Relaxed point defects in Ca4TeS3 (C2/m)

Each is one defect in a periodic cell, named by the atoms that it adds and removes. Nearby atoms may have rearranged, and its site needn't be the most stable one. Unless it was free, the lattice is the bulk crystal's, which may come from another functional.

Ca in place of one S atom (Ca25S17Te6, charge -1, atomic moments summing to 0.3 μB), relaxed in r2SCAN+rVV10:
48
Lattice="5.5937 -6.1898 7.0739 5.5937 6.1898 7.0739 -8.0988 -6.1898 7.0876" pbc="T T T"
Ca 1.249 -0.02 2.811
S -0.608 -2.166 3.519
S 2.553 -4.127 5.262
S 2.632 -0.041 5.292
Ca 0.803 -2.058 6.053
Ca 1.162 2.062 6.327
Te 5.594 -6.18 7.104
Te -1.241 -4.127 7.084
Te 5.593 -2.073 7.104
Ca 3.471 -4.126 8.02
Ca -3.294 -6.185 8.06
Ca -3.295 -2.071 8.06
Ca 3.611 -0.007 8.056
Ca 3.611 4.134 8.055
S 1.724 -6.278 8.79
S 1.724 -1.976 8.789
S -5.036 -4.129 8.873
S 1.849 2.063 8.954
Ca -0.07 -8.283 9.787
Ca 0.061 -4.128 9.827
Ca -0.071 0.03 9.789
Ca 6.857 2.062 9.828
Ca 6.844 -2.044 9.887
S -1.849 -6.199 10.587
S -1.849 -2.056 10.585
S 4.986 0.098 10.593
Ca 2.906 -6.66 11.262
Ca -3.716 -4.127 11.348
Ca 2.903 -1.599 11.261
Ca -3.721 -8.25 11.391
Ca 3.116 2.06 11.41
Ca 4.191 -4.13 11.7
S 1.373 -4.126 12.311
S 1.183 -8.349 12.368
S 8.226 -2.022 12.367
S 1.184 0.093 12.368
Ca 6.398 -0.007 13.129
Ca -0.539 -10.318 13.208
Ca -0.468 -6.204 13.165
Ca -0.47 -2.052 13.166
Te 4.331 -6.15 14.015
Te 4.33 -2.104 14.012
Te -2.475 -4.129 14.129
Ca 2.275 -4.127 15.15
S 0.562 -6.201 15.949
S 0.561 -2.055 15.949
S 3.692 -4.127 17.648
Ca 1.872 -6.194 18.466

Ca in place of one Te atom (Ca25S18Te5, charge +2), relaxed in r2SCAN+rVV10:
48
Lattice="5.5937 -6.1898 7.0739 5.5937 6.1898 7.0739 -8.0988 -6.1898 7.0876" pbc="T T T"
Ca 1.68 -0.034 3.159
S -0.555 -1.872 3.269
S 2.487 -4.084 5.243
S 2.667 -0.008 5.515
Ca 0.719 -2.012 6.082
Te -1.251 -4.103 7.045
Te 5.587 -2.231 7.091
Ca 3.192 -3.904 7.941
Ca 3.302 3.944 7.94
Ca -3.26 -6.196 8.021
Ca -3.314 -2.06 8.045
Ca 5.418 -6.016 8.109
Ca 3.621 -0.004 8.138
S 1.859 -6.189 8.794
S -5.079 -4.193 8.86
S 1.697 -1.97 8.899
S 1.736 2.006 8.888
Ca -0.05 -8.247 9.839
Ca 6.846 -2.071 9.825
Ca -0.084 0.012 9.84
Ca 6.846 2.072 9.808
Ca -0.07 -4.127 9.854
S 5.026 -4.284 10.374
S -1.889 -6.194 10.621
S -1.911 -2.046 10.62
S 4.969 0.001 10.607
Ca 3.078 -6.18 11.332
Ca -3.679 -8.308 11.391
Ca -3.691 -4.082 11.389
Ca 3.072 -2.051 11.364
Ca 3.088 2.063 11.356
S 1.285 -8.25 12.322
S 1.265 -4.116 12.328
S 8.095 -2.101 12.324
S 1.305 -0.003 12.327
Ca -0.401 -10.333 13.071
Ca -0.449 -2.03 13.109
Ca 6.349 -0.003 13.12
Ca -0.494 -6.199 13.189
Ca 6.345 -4.169 13.186
Te 4.29 -6.184 14.109
Te 4.344 -2.091 14.115
Te -2.502 -4.036 14.16
Ca 2.276 -4.135 15.112
S 0.545 -2.023 15.944
S 0.544 -6.197 15.974
S 3.69 -4.142 17.693
Ca 1.854 -6.192 18.531

Ca in place of one Te atom (Ca25S18Te5, charge +4), relaxed in r2SCAN+rVV10:
48
Lattice="5.5937 -6.1898 7.0739 5.5937 6.1898 7.0739 -8.0988 -6.1898 7.0876" pbc="T T T"
Ca 1.744 0.002 3.08
S -0.554 -1.888 3.318
S 2.55 -4.11 5.226
S 2.675 0.003 5.48
Ca 0.715 -1.988 6.038
Te -1.194 -4.102 7.052
Te 5.594 -2.246 7.076
Ca 3.142 -3.723 7.89
Ca 3.155 3.734 7.897
Ca -3.203 -6.186 8.022
Ca -3.285 -2.061 8.026
Ca 3.605 0.002 8.136
Ca 4.884 -6.174 8.503
S 2.166 -6.185 8.664
S -5.053 -4.177 8.822
S 1.665 -1.911 8.941
S 1.668 1.921 8.939
Ca 6.853 -2.071 9.806
Ca 6.853 2.079 9.802
Ca -0.087 -8.318 9.87
Ca -0.086 -4.054 9.87
Ca -0.119 0.005 9.893
S 5.038 -4.287 10.401
S -1.847 -6.186 10.608
S 4.985 0.004 10.588
S -1.921 -2.012 10.703
Ca -3.68 -8.283 11.376
Ca 3.041 -6.186 11.427
Ca -3.682 -4.09 11.374
Ca 3.101 -2.03 11.376
Ca 3.097 2.031 11.375
S 1.308 -8.232 12.306
S 1.306 -4.143 12.307
S 8.148 -2.071 12.305
S 1.263 0.003 12.394
Ca -0.319 -10.247 13.116
Ca 6.31 -4.192 13.115
Ca -0.32 -2.126 13.116
Ca 6.374 0.003 13.079
Ca -0.501 -6.19 13.158
Te 4.307 -6.188 14.144
Te 4.401 -2.079 14.13
Te -2.503 -3.947 14.157
Ca 2.31 -4.123 15.1
S 0.516 -6.187 15.884
S 0.543 -2.007 15.896
S 3.672 -4.171 17.776
Ca 1.761 -6.187 18.311

Ca in place of one Te atom (Ca25S18Te5, charge -2), loosely relaxed in r2SCAN+rVV10:
48
Lattice="5.5937 -6.1898 7.0739 5.5937 6.1898 7.0739 -8.0988 -6.1898 7.0876" pbc="T T T"
Ca 1.649 -0.067 2.98
S -0.589 -1.874 3.268
S 2.448 -4.043 5.201
S 2.645 -0.017 5.423
Ca 0.728 -2.009 6.042
Te -1.245 -4.117 7.04
Te 5.574 -2.275 7.103
Ca 3.122 -3.932 7.905
Ca 3.355 3.997 7.919
Ca -3.299 -6.202 8.025
Ca 5.315 -5.828 8.066
Ca -3.296 -2.067 8.072
Ca 3.583 -0.015 8.081
S 1.82 -6.19 8.854
S -5.015 -4.13 8.896
S 1.682 -1.966 8.891
S 1.751 2.029 8.863
Ca -0.039 -8.261 9.849
Ca 6.856 -2.078 9.833
Ca -0.068 0.016 9.846
Ca 6.851 2.076 9.798
Ca -0.078 -4.11 9.878
S 4.995 -4.253 10.42
S -1.874 -6.203 10.624
S 4.98 -0.008 10.59
S -1.899 -2.035 10.658
Ca 3.113 2.061 11.336
Ca -3.699 -8.294 11.391
Ca 3.058 -6.174 11.355
Ca -3.713 -4.113 11.384
Ca 3.082 -2.064 11.355
S 1.29 -8.282 12.347
S 8.087 -2.134 12.306
S 1.359 -0.008 12.285
S 1.248 -4.096 12.365
Ca -0.387 -10.403 13.13
Ca 6.42 -0.006 13.133
Ca -0.483 -6.223 13.198
Ca 6.368 -4.175 13.161
Ca -0.479 -1.946 13.215
Te 4.302 -6.189 14.12
Te -2.499 -4.086 14.15
Te 4.356 -2.082 14.112
Ca 2.3 -4.141 15.13
S 0.555 -6.205 15.985
S 0.627 -2.114 15.976
S 3.714 -4.149 17.719
Ca 1.829 -6.184 18.595

Ca in place of one Te atom (Ca25S18Te5, charge +3, atomic moments summing to 0.2 μB), loosely relaxed in r2SCAN+rVV10:
48
Lattice="5.5937 -6.1898 7.0739 5.5937 6.1898 7.0739 -8.0988 -6.1898 7.0876" pbc="T T T"
Ca 1.735 0.002 3.015
S -0.563 -1.897 3.311
S 2.537 -4.094 5.228
S 2.655 0.002 5.438
Ca 0.715 -1.991 6.012
Te -1.192 -4.101 7.051
Ca 3.185 -3.736 7.878
Ca 3.199 3.747 7.884
Ca -3.205 -6.186 8.016
Ca -3.286 -2.06 8.035
Ca 3.595 0.002 8.123
Ca 4.901 -6.174 8.43
S 2.12 -6.185 8.682
S -5.022 -4.154 8.844
S 1.675 -1.927 8.924
S 1.679 1.938 8.923
Ca 6.859 -2.059 9.806
Ca 6.859 2.065 9.803
Ca -0.069 -8.31 9.874
Ca -0.07 -4.062 9.875
Ca -0.106 0.005 9.883
S 5.029 -4.279 10.395
S -1.837 -6.186 10.602
S 4.975 0.004 10.593
S -1.907 -2.031 10.665
Ca -3.67 -8.28 11.372
Ca 3.018 -6.185 11.414
Ca -3.672 -4.093 11.372
Ca 3.084 -2.033 11.379
Ca 3.083 2.037 11.379
S 1.277 -8.275 12.333
S 1.275 -4.098 12.333
S 8.134 -2.088 12.305
S 1.289 0.003 12.373
Ca 6.313 -4.189 13.092
Ca 6.373 0.004 13.08
Ca -0.434 -10.354 13.163
Ca -0.475 -6.189 13.173
Ca -0.436 -2.02 13.165
Te 4.309 -6.186 14.132
Te 4.402 -2.082 14.127
Te -2.5 -8.358 14.16
Te -2.497 -4.026 14.157
Ca 2.306 -4.125 15.109
S 0.554 -6.188 15.946
S 0.573 -2.03 15.918
S 3.686 -4.152 17.738
Ca 1.844 -6.187 18.447

Ca in place of one Te atom (Ca25S18Te5, charge +1, atomic moments summing to 0.4 μB), loosely relaxed in r2SCAN+rVV10:
48
Lattice="5.5937 -6.1898 7.0739 5.5937 6.1898 7.0739 -8.0988 -6.1898 7.0876" pbc="T T T"
Ca 1.7 -0.068 3.04
S -0.574 -1.854 3.263
S 2.448 -4.061 5.213
S 2.651 -0.015 5.456
Ca 0.718 -2.007 6.041
Te -1.238 -4.103 7.046
Te 5.569 -2.282 7.102
Ca 3.121 -3.916 7.912
Ca 3.319 3.975 7.919
Ca -3.249 -6.204 8.015
Ca 5.33 -5.881 8.106
Ca -3.301 -2.057 8.064
Ca 3.61 -0.012 8.106
S 1.824 -6.185 8.836
S -5.026 -4.158 8.883
S 1.685 -1.958 8.89
S 1.745 2.01 8.868
Ca -0.042 -8.257 9.846
Ca 6.851 -2.07 9.827
Ca -0.082 0.013 9.842
Ca 6.85 2.077 9.792
Ca -0.076 -4.114 9.879
S 5.001 -4.256 10.415
S -1.885 -6.2 10.634
S -1.907 -2.041 10.645
S 4.977 0.002 10.587
Ca 3.106 2.076 11.341
Ca -3.685 -8.308 11.396
Ca 3.057 -6.17 11.351
Ca -3.699 -4.096 11.388
Ca 3.087 -2.076 11.361
S 1.287 -8.258 12.335
S 8.083 -2.116 12.309
S 1.337 -0.006 12.302
S 1.255 -4.117 12.352
Ca -0.388 -10.375 13.115
Ca 6.361 -0.008 13.123
Ca -0.492 -6.215 13.2
Ca 6.353 -4.17 13.151
Ca -0.465 -1.984 13.19
Te 4.306 -6.191 14.112
Te -2.507 -4.055 14.15
Te 4.359 -2.097 14.116
Ca 2.299 -4.152 15.124
S 0.538 -6.202 15.967
S 0.635 -2.091 15.971
S 3.709 -4.15 17.715
Ca 1.843 -6.185 18.576

Te in place of one Ca atom (Ca47S36Te13, charge +2), relaxed in r2SCAN+rVV10:
96
Lattice="12.4399 0 7.067 1.2526 12.3796 -7.0807 -1.2526 12.3796 7.0807" pbc="T T T"
Te 1.256 12.379 -7.066
Ca 2.473 12.38 -4.288
S 0.637 10.309 -3.519
S 0.636 14.45 -3.519
Ca 5.555 10.271 -2.748
Ca 5.555 14.487 -2.748
S 3.784 8.246 -1.788
S 3.789 12.379 -1.797
S 3.784 16.513 -1.788
Ca 2.027 6.185 -0.966
Ca 2.026 10.315 -0.962
Ca 2.026 14.444 -0.962
Ca 2.027 18.573 -0.966
Ca 8.975 12.38 -0.812
Te 0.012 4.118 0.024
Te 6.858 10.332 -0.018
Te -0.004 12.379 0.022
Te 6.858 14.427 -0.018
Te 0.013 20.641 0.024
Ca 4.766 4.178 1.003
Ca 4.814 8.254 0.986
Ca 11.678 10.307 1.008
Ca 4.806 12.379 0.984
Ca 11.678 14.452 1.008
Ca 4.814 16.505 0.987
Ca 4.765 20.581 1.003
S 3.112 2.008 1.775
S 3.045 6.202 1.817
S 9.902 8.252 1.806
S 3.056 10.319 1.803
S 9.922 12.379 1.84
S 3.056 14.439 1.803
S 9.902 16.507 1.806
S 3.045 18.557 1.818
S 3.113 22.752 1.775
Ca 1.198 4.173 2.812
Ca 8.088 6.19 2.785
Ca 1.235 8.261 2.791
Ca 8.089 10.312 2.782
Ca 1.237 12.379 2.774
Ca 8.089 14.447 2.782
Ca 1.235 16.498 2.791
Ca 8.088 18.569 2.785
Ca 1.198 20.586 2.812
S 6.206 4.117 3.542
S 13.055 6.175 3.549
S 13.055 18.583 3.549
S 6.206 20.641 3.542
S 6.227 8.267 3.573
S -0.622 10.328 3.559
S 6.217 12.379 3.572
S -0.622 14.43 3.559
S 6.227 16.492 3.573
Ca 11.205 4.117 4.314
Ca 4.345 6.203 4.319
Ca 11.201 8.248 4.313
Ca 4.346 10.3 4.269
Ca 11.215 12.379 4.328
Ca 4.346 14.459 4.269
Ca 11.201 16.511 4.313
Ca 4.345 18.556 4.319
Ca 11.205 20.642 4.314
S 9.366 2.049 5.296
S 9.389 6.175 5.285
S 2.539 8.265 5.304
S 9.361 10.316 5.304
S 2.592 12.379 5.345
S 9.361 14.443 5.304
S 2.539 16.493 5.304
S 9.389 18.583 5.285
S 9.366 22.71 5.296
Ca 7.628 4.132 6.114
Ca 7.688 8.216 6.091
Ca 0.774 10.32 6.099
Ca 7.661 12.379 6.089
Ca 0.774 14.439 6.1
Ca 7.688 16.542 6.091
Ca 7.628 20.626 6.114
Te 5.598 6.227 7.089
Te 12.435 8.251 7.086
Te 5.504 10.352 7.126
Te 5.504 14.406 7.125
Te 12.435 16.508 7.086
Te 5.598 18.532 7.09
Ca 10.409 6.187 8.07
Ca 10.409 10.321 8.072
Te 3.696 12.379 8.073
Ca 10.41 14.438 8.072
Ca 10.409 18.572 8.069
S 8.634 8.267 8.87
S 8.601 12.379 8.88
S 8.634 16.492 8.87
Ca 6.868 10.264 9.886
Ca 6.868 14.495 9.885
S 4.818 12.379 10.4
Ca 9.946 12.379 11.389
